Relaxed structures from a DFT study of the aqueous cleavage of the Si-O bond of Si(OH)F2-OSiH3 (a cluster model of SiO2) by HF with HCl; 3 further explicit waters, its parts already together

They can include metastable forms and fragments. Learned potentials proposed many of the starting structures.

The reactants' complex (1 Cl, 3 F, 12 H, 5 O and 2 Si atoms, singlet), relaxed in B3LYP-D4 in a continuum of water:
23
pbc="F F F"
O -0.61 -1.328 0.644
Si 0.287 -0.944 1.93
F 0.089 -2.079 3.034
F -0.333 0.367 2.602
O 1.835 -0.76 1.637
Si 3.229 0.058 1.264
F -1.466 2.342 -0.098
Cl 0.591 -1.153 -2.096
O -2.719 0.08 -0.199
O 0.74 1.499 -0.49
O -2.44 -0.561 -2.604
H -0.185 -1.364 -0.268
H 3.098 1.468 1.689
H 3.466 -0.036 -0.191
H 4.326 -0.601 2.005
H 0.718 0.725 -1.111
H -1.483 -0.812 -2.6
H -2.032 -0.501 0.24
H -2.341 1.008 -0.14
H -2.68 -0.191 -1.22
H 1.329 2.155 -0.898
H -2.922 -1.369 -2.845
H -0.498 1.999 -0.285

The products' complex (1 Cl, 3 F, 12 H, 5 O and 2 Si atoms, singlet), relaxed in B3LYP-D4 in a continuum of water:
23
pbc="F F F"
O -1.745 -0.015 -0.912
Si -2.246 0.051 0.597
F -1.446 -0.878 1.603
F -2.295 1.51 1.217
O 0.691 1.16 0.947
Si 0.763 2.359 2.098
F -3.737 -0.497 0.63
Cl 0.585 1.499 -2.097
O -0.859 -2.487 -2.036
O 1.744 -1.344 0.795
O 1.433 -1.413 -1.707
H -1.408 -1.719 -1.776
H 0.004 3.551 1.65
H 2.171 2.75 2.358
H 0.169 1.788 3.326
H 1.251 -0.452 -1.927
H 0.783 1.399 -0.009
H -1.091 -2.674 -2.96
H 0.542 -1.905 -1.879
H 2.675 -1.34 1.067
H 1.402 -0.435 0.988
H -0.994 0.524 -1.3
H 1.607 -1.433 -0.673

An intermediate (1 Cl, 3 F, 12 H, 5 O and 2 Si atoms, singlet), relaxed in B3LYP-D4 in a continuum of water:
23
pbc="F F F"
O 0.963 -1.642 0.868
Si 1.702 -0.148 0.635
F 2.929 0.368 1.582
F 2.842 -0.849 -0.417
O 1.149 0.873 -0.581
Si 1.916 1.335 -1.998
F 0.602 0.523 1.735
Cl -2.278 -1.428 -1.988
O -1.478 1.121 -0.692
O -1.584 -1.917 0.88
O -2.087 0.503 1.757
H 1.371 -2.374 0.378
H 1.103 2.45 -2.534
H 1.942 0.226 -2.976
H 3.287 1.801 -1.699
H -0.468 1.084 -0.624
H -1.851 -1.844 -0.099
H -1.766 0.285 -1.207
H -1.831 1.003 0.252
H -0.555 -1.849 0.905
H -1.917 -1.07 1.317
H -1.217 0.691 2.162
H -2.775 0.856 2.345
